Relaxed structures: amorphous Y62Nb22La16 oxide

A learned potential made each cell by melting and quenching, and DFT then relaxed it at 0 K.

A cell of the glass, with its volume free (La6Nb8O62Y22), relaxed in r2SCAN+rVV10:
98
Lattice="11.2875 0 0 0 11.2875 0 0 0 11.2875" pbc="T T T"
O 7.875 8.409 0.153
La 10.111 3.66 0.357
O 4.95 7.737 0.373
Y 11.155 0.232 0.501
O 1.135 2.11 0.666
O 7.168 1.848 0.822
O 3.676 0.137 1.165
Y 3.228 2.23 1.185
O 5.314 5.27 1.195
Y 7.08 6.76 1.229
O 2.695 5.861 1.315
Nb 8.835 9.532 1.402
O 8.5 5.127 1.566
Y 5.904 0.308 1.71
O 2.935 8.664 1.822
O 10.655 9.65 1.84
Nb 3.96 7.127 1.858
Y 6.874 3.551 2.061
O 10.162 1.533 2.154
O 5.027 2.281 2.596
O 11.199 4.084 2.567
O 7.859 10.67 2.572
O 1.255 0.417 2.693
O 8.582 7.977 2.705
Nb 0.52 2.142 2.918
O 2.351 2.989 3.039
O 5.701 7.383 2.968
Y 1.794 5.141 3.201
O 5.12 10.299 3.302
Y 2.956 10.415 3.289
La 9.48 5.59 3.671
O 8.289 3.033 3.753
O 3.627 6.387 3.84
Y 10.945 8.833 3.931
O 6.929 5.287 3.992
O 0.398 6.6 4.012
Y 9.098 0.979 4.201
Y 6.702 9.222 4.168
O 1.735 9.051 4.456
O 0.083 2.125 4.748
La 4.022 2.425 4.69
Nb 5.406 6.163 4.726
O 10.611 10.694 5.104
O 6.221 1.746 5.245
O 2.975 0.424 5.331
O 7.977 10.603 5.315
O 2.312 4.447 5.413
O 6.371 7.517 5.549
O 5.226 4.353 5.595
O 9.768 7.94 5.611
Y 7.558 3.656 5.745
O 9.599 4.774 5.901
La 1.981 7.319 5.86
O 5.638 10.253 6.086
Y 0.914 0.454 6.317
O 8.545 1.661 6.275
Y 0.421 4.05 6.429
Nb 6.757 0.454 6.506
O 4.198 6.612 6.539
Y 9.339 9.707 6.838
O 1.876 9.511 7.249
O 0.478 6.132 7.334
Y 3.858 10.76 7.34
Y 3.847 4.613 7.396
O 7.366 5.544 7.358
Y 9.519 6.607 7.359
O 0.079 2.23 7.525
O 5.417 1.035 7.771
Y 5.901 7.489 7.808
O 10.863 10.887 7.95
O 7.899 8.342 8.001
O 2.427 0.839 8.233
O 1.954 4.057 8.204
O 7.877 11.186 8.171
Y 9.527 1.434 8.34
O 7.934 2.972 8.629
O 10.607 8.335 8.562
O 5.466 4.069 8.755
O 4.999 9.246 8.786
Nb 0.789 9.435 8.84
Nb 7.567 4.796 9.117
Y 1.306 2.359 9.427
O 9.271 5.423 9.414
Y 1.365 5.927 9.4
O 3.628 5.811 9.47
O 1.908 8.114 9.644
Y 7.289 9.688 9.74
O 6.345 6.319 9.81
La 6.153 1.898 9.924
O 10.486 1.77 10.238
O 1.189 10.536 10.367
O 0.532 4.389 10.517
Nb 4.935 4.997 10.547
O 4.156 3.213 10.789
O 6.862 4.098 10.845
La 3.668 9.608 10.859
O 5.855 10.907 10.869
O 9.084 10.623 11.145

A cell of the glass, with its volume free (La6Nb8O65Y24), relaxed in r2SCAN+rVV10:
103
Lattice="11.3635 0 0 0 11.3635 0 0 0 11.3635" pbc="T T T"
Y 5.327 4.627 0.135
Y 9.511 0.271 0.221
La 3.395 1.576 0.344
O 6.958 3.102 0.339
Y 7.257 7.694 0.255
O 2.593 10.445 0.261
O 1.156 2.086 0.352
La 4.048 8.268 0.825
O 0.787 8.478 0.831
O 9.301 7.267 1.044
O 9.417 2.122 1.503
O 3.783 3.7 1.579
O 6.449 5.996 1.578
O 11.15 11.101 1.626
La 8.579 4.776 1.663
La 2.057 5.298 1.79
Nb 1.424 10.238 1.904
O 8.145 10.789 2.002
O 11.028 4.206 2.053
O 6.418 8.685 2.172
O 4.781 1.337 2.317
Y 0.234 1.918 2.384
La 7.175 1.654 2.467
O 2.088 0.518 2.618
Y 10.684 7.727 2.63
O 3.732 6.901 2.704
O 3.201 9.509 2.695
O 5.974 3.637 3.236
Nb 4.155 3.114 3.418
O 1.851 3.183 3.419
Nb 7.46 9.625 3.359
O 0.717 9.308 3.491
O 9.436 6.041 3.576
O 1.026 6.505 3.591
Y 5.533 6.184 3.743
Y 3.959 11.223 3.816
O 9.23 8.863 3.86
O 6.295 11.009 4.061
Y 11.161 4.781 4.247
Y 2.618 8.123 4.288
O 3.917 4.699 4.396
O 11 1.28 4.512
O 6.765 8.151 4.73
O 3.836 1.827 4.821
O 7.837 2.149 4.85
O 7.132 5.252 5.27
Y 10.962 10.152 5.265
O 8.839 11.17 5.307
Y 8.63 7.11 5.363
Y 1.621 2.003 5.483
O 4.177 7.065 5.527
O 4.071 9.795 5.535
O 1.893 11.092 5.574
O 9.524 3.632 5.802
O 1.182 4.157 5.883
Nb 9.638 1.457 5.989
O 10.665 6.143 6.015
Y 6.686 0.508 6.133
Nb 7.525 3.679 6.153
Y 2.903 5.44 6.244
O 1.233 8.389 6.152
O 5.976 2.756 6.633
Y 5.48 8.43 6.634
O 9.906 8.572 6.585
O 11.179 2.206 6.974
Nb 3.12 10.821 7.105
O 10.561 11.29 7.149
Nb 0.064 7.43 7.224
O 4.773 0.397 7.301
O 8.267 1.605 7.398
O 7.305 7.02 7.387
O 2.487 1.505 7.529
Y 11.011 4.322 7.491
O 6.913 10.06 7.481
O 3.806 4.604 7.867
O 1.349 6.097 7.872
O 7.872 4.245 8.056
Y 4.336 2.504 8.175
O 4.078 9.392 8.152
O 9.94 6.074 8.474
La 9.132 9.916 8.45
O 1.798 10.696 8.495
Y 0.408 1.167 8.762
Nb 7.989 6.114 8.845
O 11.285 8.248 8.979
O 0.777 3.479 9.179
Y 5.773 10.602 9.324
Y 2.439 5 9.616
O 5.52 1.368 9.708
Y 7.673 2.214 9.67
O 8.519 7.821 9.785
O 9.838 1.949 9.991
O 6.614 5.956 10.131
Y 1.203 9.531 10.143
O 10.864 10.762 10.079
O 7.877 11.288 10.072
O 3.791 3.369 10.256
Y 10.507 6.847 10.614
O 9.24 5.005 10.803
O 5.707 9.037 10.839
Y 10.958 3.535 11.058
O 0.79 5.5 11.109
O 3.576 6.144 11.237

A cell of the glass, with its volume free (La6Nb8O62Y22), relaxed in r2SCAN+rVV10:
98
Lattice="11.1387 0 0 0 11.1387 0 0 0 11.1387" pbc="T T T"
Nb 5.278 8.927 0.038
O 2.713 4.398 0.188
O 4.824 7.003 0.341
Y 5.104 4.243 0.459
O 1.62 8.66 0.649
O 1.632 2.048 0.72
Y 10.534 2.36 0.825
Y 1.64 6.359 0.884
O 8.932 3.898 0.971
O 8.307 6.723 1.325
Nb 9.726 5.597 1.392
Y 9.077 8.78 1.426
O 8.015 10.658 1.356
La 5.835 0.796 1.839
O 5.004 9.397 1.849
O 4.102 2.717 1.911
O 0.484 4.308 1.901
Nb 2.293 3.41 1.969
O 10.943 7.233 2.195
O 10.857 10.142 2.172
Nb 1.198 8.996 2.503
O 5.816 4.785 2.624
O 3.017 5.177 2.604
Y 4.853 6.83 2.554
O 7.602 1.762 2.79
O 10.622 1.782 2.941
O 2.331 10.449 2.868
O 2.818 7.739 2.956
Y 7.713 3.764 3.31
O 9.471 5.172 3.319
Y 9.057 0.219 3.418
O 8.791 8.956 3.657
O 2.112 2.821 3.762
O 4.887 0.878 4.005
Y 1.128 0.741 4.094
Y 4.411 3.438 4.173
O 5.58 7.978 4.197
Y 4.101 9.83 4.162
Y 11.036 3.69 4.302
O 0.793 8.407 4.439
Y 9.921 7.101 4.453
Y 2.206 6.602 4.864
O 9.126 3.127 5.147
O 6.402 3.416 5.137
O 0.331 5.626 5.109
O 10.613 10.92 5.17
O 7.937 0.375 5.433
O 3.984 5.327 5.395
O 7.885 6.485 5.484
O 2.405 10.847 5.627
La 7.717 9.228 5.742
O 0.638 2.165 5.878
O 5.504 10.19 5.879
Y 5.952 1.256 6.014
Y 5.607 6.724 5.955
O 3.664 8.301 6.117
O 4.014 2.526 6.327
Y 7.984 4.52 6.419
Y 0.744 9.483 6.448
O 9.87 8.31 6.615
La 9.748 1.337 6.799
Y 2.276 1.332 7.125
O 1.629 6.763 7.104
Nb 4.528 9.47 7.408
Y 4.138 4.327 7.526
O 6.128 8.309 7.478
O 6.267 5.152 7.577
O 4.412 0.178 7.78
O 0.383 0.067 7.932
O 9.417 3.923 7.957
O 2.509 9.415 8.142
O 6.843 1.782 8.234
O 1.976 3.755 8.168
O 4.187 6.465 8.173
O 8.43 10.011 8.156
Nb 2.626 7.472 8.483
La 11.113 5.326 8.604
Nb 9.535 8.51 8.572
O 0.301 8.395 8.721
O 8.696 6.887 8.817
Y 6.361 6.739 9.251
O 4.435 8.694 9.407
O 2.536 1.261 9.479
Y 5.044 1.412 9.46
O 4.174 3.417 9.561
La 7.994 3.308 9.797
O 1.958 6.498 9.86
Nb 2.135 3.071 9.962
La 0.893 10.365 10.013
O 0.287 3.453 10.091
Y 7.994 10.868 10.267
O 9.399 1.353 10.384
O 6.69 5.044 10.434
O 9.744 9.429 10.397
O 7.033 8.562 10.726
O 5.619 10.818 10.679
O 10.754 5.947 10.967
O 6.208 2.337 11.137

A cell of the glass, with its volume free (La6Nb8O62Y22), relaxed in r2SCAN+rVV10:
98
Lattice="11.0485 0 0 0 11.0485 0 0 0 11.0485" pbc="T T T"
O 9.58 6.435 0.032
O 1.285 4.823 0.058
Y 2.224 9.178 0.328
O 4.511 1.693 0.429
O 7.357 4.929 0.517
O 10.707 9.807 0.475
O 8.172 8.57 0.564
O 4.531 4.661 0.71
Y 0.491 0.924 0.841
O 10.392 2.993 0.907
Nb 6.06 9.352 0.932
La 6.35 2.965 1.197
O 5.883 7.446 1.208
O 4.284 9.834 1.329
La 0.731 6.278 1.679
Y 8.033 6.623 1.827
O 2.761 7.549 1.775
O 6.98 10.712 1.894
O 2.028 2.348 1.989
Y 9.113 9.802 2.212
Y 3.647 0.794 2.342
Y 4.493 6.146 2.376
O 10.087 7.755 2.442
O 1.745 10.421 2.382
O 10.216 0.913 2.513
Nb 10.017 2.957 2.713
O 8.184 2.76 2.907
O 9.352 5.108 2.953
O 5.274 2.124 3.136
O 0.568 4.289 3.054
O 7.74 8.444 3.431
O 3.35 4.422 3.598
O 6.302 5.278 3.559
Y 2.902 8.817 3.679
Nb 1.887 3.277 3.924
O 4.44 10.564 4.085
La 6.679 0.611 4.239
O 1.433 6.964 4.171
O 4.25 7.205 4.348
O 8.857 10.661 4.329
Y 10.384 6.69 4.443
La 0.333 0.072 4.498
O 2.431 1.507 4.521
O 10.886 2.442 4.493
Y 8.098 4.407 4.643
Y 5.18 3.641 4.758
O 10.43 8.752 5.21
Nb 8.352 9.006 5.262
O 7.327 2.503 5.396
O 8.308 7.064 5.578
O 2.068 9.729 5.62
O 1.821 3.983 5.818
Y 2.699 6.219 5.758
Y 5.927 6.839 5.832
O 9.861 5.008 5.89
O 6.552 9.273 5.899
Y 3.67 0.178 6.009
O 4.883 2.066 6.262
O 4.357 4.917 6.297
O 6.941 4.909 6.407
La 10.809 3.186 6.922
O 4.173 7.433 7.033
O 8.861 9.697 7.023
O 0.411 0.532 7.108
Y 0.044 9.156 7.255
O 1.603 7.386 7.476
Y 6.836 2.88 7.553
Y 3.418 3.378 7.582
Y 8.634 6.02 7.645
O 4.487 9.985 7.885
O 3.144 1.115 8.03
O 8.978 2.201 8.037
Nb 3.215 8.56 8.145
O 6.789 7.238 8.196
Y 6.94 9.423 8.174
O 6.89 0.705 8.521
O 10.386 4.88 8.639
O 1.43 2.774 8.72
O 9.982 7.78 8.697
O 1.694 9.805 8.681
Nb 1.372 0.827 8.763
O 7.577 4.553 8.935
O 5.082 2.999 9.058
O 3.177 4.982 9.095
Y 1.148 5.965 9.276
Nb 8.699 0.883 9.384
Y 4.805 0.757 9.523
O 8.806 10.03 9.619
La 5.577 5.634 9.7
O 10.693 0.983 9.782
O 3.546 7.967 9.834
O 5.954 9.875 10.227
Y 9.177 4.26 10.43
Nb 9.854 8.318 10.527
O 2.239 0.462 10.554
O 0.752 7.682 10.675
O 8.126 1.953 10.762
Y 2.949 3.483 10.936

A cell of the glass, with its volume free (La5Nb8O62Y23), relaxed in r2SCAN+rVV10:
98
Lattice="11.0161 0 0 0 11.0161 0 0 0 11.0161" pbc="T T T"
O 3.646 4.719 0.036
Y 5.083 8.739 0.188
Nb 2.177 3.489 0.386
O 0.46 4.318 0.615
O 6.385 5.234 0.586
Y 8.754 9.167 0.608
Y 10.785 0.828 0.657
O 2.934 9.092 0.887
O 0.817 7.2 1.092
O 0.321 9.753 1.166
O 1.513 1.879 1.591
Nb 8.155 4.757 1.559
O 6.692 10.195 1.579
La 3.859 0.439 1.718
O 5.474 2.319 1.705
Y 7.502 1.315 1.767
O 8.827 3.087 1.903
La 4.623 5.746 2.117
O 9.417 0.24 2.266
O 5.2 8.053 2.299
O 2.503 4.185 2.366
O 9.458 5.824 2.416
O 8.147 8.106 2.422
Nb 1.489 8.693 2.371
Y 0.67 5.512 2.564
O 6.909 4.638 3.028
O 2.467 7.085 3.302
Nb 6.727 9.124 3.302
O 2.642 9.886 3.301
O 0.006 3.483 3.444
O 3.517 1.769 3.584
Nb 1.589 2.538 3.569
O 0.07 8.736 3.691
O 7.11 1.697 3.884
Y 5.379 2.977 3.949
O 5.386 10.279 4.136
Y 9.341 7.433 4.188
O 1.087 0.913 4.311
O 4.553 5.087 4.288
Y 10.188 10.818 4.334
Y 3.998 8.388 4.396
La 8.808 3.323 4.587
O 6.24 7.708 4.574
O 8.172 9.626 4.578
O 0.324 5.946 4.759
O 2.071 3.302 5.278
O 9.18 1.251 5.441
Y 2.665 5.413 5.359
Y 3.179 0.537 5.463
O 8.68 5.764 5.462
Y 7.14 0.419 5.801
O 6.624 3.826 5.828
Y 6.237 5.95 5.841
O 5.04 1.778 5.916
O 3.017 9.464 6.004
O 3.962 6.964 6.265
Nb 10.425 5.658 6.53
O 10.272 7.726 6.451
O 10.099 3.777 6.64
O 0.254 10.694 6.794
Y 1.255 8.753 7.106
O 4.145 4.365 7.245
O 1.281 5.312 7.155
O 2.469 1.361 7.318
Nb 5.534 3.014 7.315
O 5.827 10.46 7.328
Y 1.089 2.979 7.424
O 7.31 1.983 7.597
O 6.904 7.144 7.617
O 8.683 10.412 7.75
La 4.83 8.566 7.774
Y 8.853 8.194 8.143
O 9.582 5.813 8.29
Nb 10.38 0.029 8.432
O 10.349 1.955 8.64
O 2.78 9.395 8.714
O 4.958 1.998 8.834
Y 8.551 3.345 8.823
O 6.468 4.315 8.758
O 10.812 9.121 8.803
Y 3.109 5.58 8.944
Y 3.139 0.586 9.187
La 6.875 0.209 9.303
O 1.457 6.91 9.294
O 1.805 3.733 9.459
Y 6.991 6.294 9.721
O 4.752 7.018 9.754
O 0.982 0.213 9.862
O 6.987 8.789 10.031
Y 10.7 5.963 10.302
O 9.16 7.489 10.331
Y 1.395 8.858 10.342
O 9.245 10.931 10.329
O 4.793 10.732 10.481
O 7.414 2.185 10.567
O 8.724 4.785 10.649
Y 5.454 3.191 10.678
O 3.359 2.023 10.942

A cell of the glass, with its volume free (La6Nb8O62Y22), relaxed in r2SCAN+rVV10:
98
Lattice="11.176 0 0 0 11.176 0 0 0 11.176" pbc="T T T"
Y 7.969 7.629 0.076
O 4.362 10.085 0.144
Y 9.895 3.822 0.232
Y 2.75 4.179 0.354
Y 3.727 7.712 0.414
O 10.525 8.331 0.549
O 5.863 7.947 1.083
O 6.526 1.241 1.219
O 7.92 3.496 1.412
O 1.614 6.236 1.393
Y 6.113 10.184 1.544
Y 10.674 10.262 1.526
O 10.209 1.678 1.714
O 1.691 10.473 1.784
Nb 8.273 1.432 1.965
Y 5.709 3.823 2.047
O 4.26 5.623 1.951
O 8.39 10.695 2.148
O 10.445 4.605 2.237
Y 10.593 6.892 2.304
O 8.321 7.566 2.279
O 2.382 3.892 2.594
O 3.301 7.897 2.611
Nb 2.643 5.877 3.122
Y 5.541 7.315 3.158
La 0.355 2.724 3.272
O 10.846 9.072 3.308
O 5.07 2.38 3.516
O 5.437 9.574 3.538
Y 8.721 4.504 3.593
Y 1.882 9.249 3.631
O 8.149 2.078 3.69
O 6.596 5.278 3.654
O 1.216 6.945 3.862
O 9.573 6.419 4.326
La 8.721 8.645 4.331
O 1.377 0.918 4.388
O 4.015 6.364 4.554
La 3.173 2.454 4.817
O 10.404 3.728 4.939
O 2.169 4.725 5.061
Y 6.399 2.133 5.222
O 7.073 11.051 5.225
O 6.559 7.421 5.263
O 7.66 3.915 5.554
Y 4.925 10.146 5.604
O 5.017 4.124 5.701
Nb 6.476 5.48 5.691
O 2.666 9.814 5.814
La 0.122 6.06 5.854
O 4.635 1.09 6.082
O 10.723 8.416 6.099
O 9.72 0.378 6.22
Nb 3.459 5.542 6.334
Y 0.959 0.179 6.38
O 8.404 9.007 6.723
Nb 8.006 10.977 6.836
La 9.392 2.94 6.882
O 2.379 6.936 6.866
O 2.054 1.912 7.011
O 7.839 5.916 7.025
O 5.175 6.217 7.151
O 7.517 1.509 7.444
O 6.127 9.98 7.574
O 10.809 4.599 7.665
O 3.092 4.363 7.78
Nb 10.148 8.768 7.845
Y 6.786 7.773 7.86
Y 3.998 1.767 8.236
Y 2.465 8.746 8.215
O 0.412 10.031 8.183
O 10.876 1.754 8.466
O 5.512 3.346 8.478
O 11.17 7.245 8.462
Y 1.251 3.387 8.624
O 9.024 10.458 8.659
O 3.367 10.696 8.783
Y 9.109 5.697 8.855
O 8.763 7.928 8.994
O 4.649 8.276 9.022
Y 4.974 5.255 9.295
O 8.795 3.648 9.402
O 5.544 0.753 9.461
Nb 5.315 10.071 9.533
Nb 10.094 0.506 9.579
O 6.879 6.295 9.705
O 2.598 2.167 10.1
La 6.841 2.53 10.096
O 3.127 5.964 10.3
O 2.051 8.643 10.362
O 6.88 9.612 10.468
O 0.722 4.329 10.551
Y 0.68 6.838 10.583
O 0.188 11.088 10.733
O 8.921 1.268 10.778
Y 2.388 11.009 10.882
O 9.649 5.969 11.005
O 4.996 3.845 11.174
